Relaxed structures from a DFT study of these cases:
- Ni in place of one Co atom in the top plane of the ferromagnetic Co(0001) surface
- Ni in place of one Co atom 1.9 Å below the ferromagnetic Co(0001) surface
- Ni in place of one Co atom 4.0 Å below the ferromagnetic Co(0001) surface

They can include metastable forms, forms that only their symmetry keeps from distorting, and reference structures, such as a clean host or a free molecule. Many lattices were held, and may come from another functional. Learned potentials proposed many of the starting structures, and made any amorphous part.

A slab (53 Co and 1 Ni atoms, net moment 84.1 μB), relaxed in rev-vdW-DF2 with the first 18 atoms held:
54
Lattice="7.4199 0 0 -3.7099 6.4258 0 0 0 23.5" pbc="T T F"
Co 0 1.428 5.5
Co 2.473 1.428 5.5
Co 4.947 1.428 5.5
Co -1.237 3.57 5.5
Co 1.237 3.57 5.5
Co 3.71 3.57 5.5
Co -2.473 5.712 5.5
Co 0 5.712 5.5
Co 2.473 5.712 5.5
Co 1.237 0.714 7.497
Co 3.71 0.714 7.497
Co 6.183 0.714 7.497
Co 0 2.856 7.497
Co 2.473 2.856 7.497
Co 4.947 2.856 7.497
Co -1.237 4.998 7.497
Co 1.237 4.998 7.497
Co 3.71 4.998 7.497
Co 0.001 1.429 9.516
Co 2.474 1.427 9.512
Co 4.945 1.429 9.516
Co -1.236 3.569 9.513
Co 1.236 3.57 9.512
Co 3.711 3.57 9.512
Co -2.474 5.712 9.513
Co 0.001 5.712 9.513
Co 2.473 5.71 9.516
Co 1.235 0.712 11.494
Co 3.711 0.712 11.495
Co 6.183 0.714 11.488
Co -0.001 2.855 11.495
Co 2.473 2.856 11.483
Co 4.948 2.856 11.495
Co -1.237 4.998 11.483
Co 1.236 4.999 11.495
Co 3.711 5 11.494
Co 0.001 1.428 13.511
Co 2.474 1.429 13.507
Co 4.946 1.428 13.511
Co -1.236 3.572 13.516
Co 1.238 3.569 13.507
Co 3.709 3.569 13.507
Co -2.471 5.71 13.516
Co -0.002 5.71 13.516
Co 2.473 5.711 13.511
Co 2.474 2.856 15.443
Co 1.236 0.713 15.453
Co 3.711 0.713 15.453
Co 6.184 0.714 15.457
Co -0.001 2.855 15.453
Co 4.947 2.856 15.453
Ni -1.236 4.997 15.494
Co 1.237 4.998 15.453
Co 3.711 4.998 15.453

A slab (53 Co and 1 Ni atoms, net moment 84.2 μB), relaxed in rev-vdW-DF2 with the first 18 atoms held:
54
Lattice="7.4199 0 0 -3.7099 6.4258 0 0 0 23.5" pbc="T T F"
Co 0 1.428 5.5
Co 2.473 1.428 5.5
Co 4.947 1.428 5.5
Co -1.237 3.57 5.5
Co 1.237 3.57 5.5
Co 3.71 3.57 5.5
Co -2.473 5.712 5.5
Co 0 5.712 5.5
Co 2.473 5.712 5.5
Co 1.237 0.714 7.497
Co 3.71 0.714 7.497
Co 6.183 0.714 7.497
Co 0 2.856 7.497
Co 2.473 2.856 7.497
Co 4.947 2.856 7.497
Co -1.237 4.998 7.497
Co 1.237 4.998 7.497
Co 3.71 4.998 7.497
Co 0 1.428 9.504
Co 2.473 1.427 9.517
Co 4.947 1.427 9.517
Co -1.236 3.57 9.517
Co 1.236 3.57 9.517
Co 3.71 3.57 9.513
Co -2.473 5.713 9.517
Co 0 5.712 9.514
Co 2.473 5.713 9.517
Co 1.237 0.714 11.49
Co 3.71 0.713 11.49
Co 6.182 0.714 11.49
Co 0 2.857 11.49
Co 2.475 2.857 11.492
Co 4.944 2.857 11.492
Co -1.236 4.998 11.49
Co 1.236 4.998 11.49
Co 3.71 4.996 11.491
Ni 0 1.429 13.494
Co 2.478 1.425 13.513
Co 4.942 1.425 13.514
Co -1.236 3.576 13.514
Co 1.236 3.576 13.514
Co 3.71 3.57 13.515
Co -2.468 5.71 13.514
Co 0 5.712 13.516
Co 2.468 5.71 13.514
Co 1.24 0.712 15.455
Co 3.71 0.713 15.464
Co 6.18 0.712 15.455
Co 0 2.861 15.455
Co 2.474 2.857 15.459
Co 4.946 2.857 15.459
Co -1.235 4.999 15.464
Co 1.235 4.999 15.464
Co 3.71 4.997 15.459

A slab (53 Co and 1 Ni atoms, net moment 84.1 μB), relaxed in rev-vdW-DF2 with the first 18 atoms held:
54
Lattice="7.4199 0 0 -3.7099 6.4258 0 0 0 23.5" pbc="T T F"
Co 0 1.428 5.5
Co 2.473 1.428 5.5
Co 4.947 1.428 5.5
Co -1.237 3.57 5.5
Co 1.237 3.57 5.5
Co 3.71 3.57 5.5
Co -2.473 5.712 5.5
Co 0 5.712 5.5
Co 2.473 5.712 5.5
Co 1.237 0.714 7.497
Co 3.71 0.714 7.497
Co 6.183 0.714 7.497
Co 0 2.856 7.497
Co 2.473 2.856 7.497
Co 4.947 2.856 7.497
Co -1.237 4.998 7.497
Co 1.237 4.998 7.497
Co 3.71 4.998 7.497
Co 0.001 1.429 9.513
Co 2.474 1.429 9.512
Co 4.946 1.429 9.513
Co -1.237 3.568 9.51
Co 1.237 3.569 9.512
Co 3.709 3.569 9.512
Co -2.475 5.713 9.51
Co 0.002 5.713 9.51
Co 2.473 5.711 9.513
Co 1.233 0.714 11.489
Co 3.714 0.714 11.489
Co 6.183 0.714 11.488
Co -0.001 2.852 11.489
Co 2.473 2.856 11.488
Co 4.948 2.853 11.489
Ni -1.236 4.998 11.503
Co 1.239 5.001 11.489
Co 3.708 5.001 11.489
Co 0 1.428 13.515
Co 2.473 1.428 13.514
Co 4.947 1.428 13.514
Co -1.237 3.566 13.515
Co 1.237 3.57 13.514
Co 3.71 3.57 13.514
Co -2.477 5.714 13.515
Co 0.004 5.714 13.515
Co 2.473 5.712 13.515
Co 1.238 0.713 15.455
Co 3.709 0.714 15.454
Co 6.183 0.714 15.457
Co 0 2.857 15.455
Co 2.473 2.856 15.455
Co 4.946 2.857 15.454
Co -1.237 4.998 15.463
Co 1.236 4.997 15.455
Co 3.711 4.997 15.455
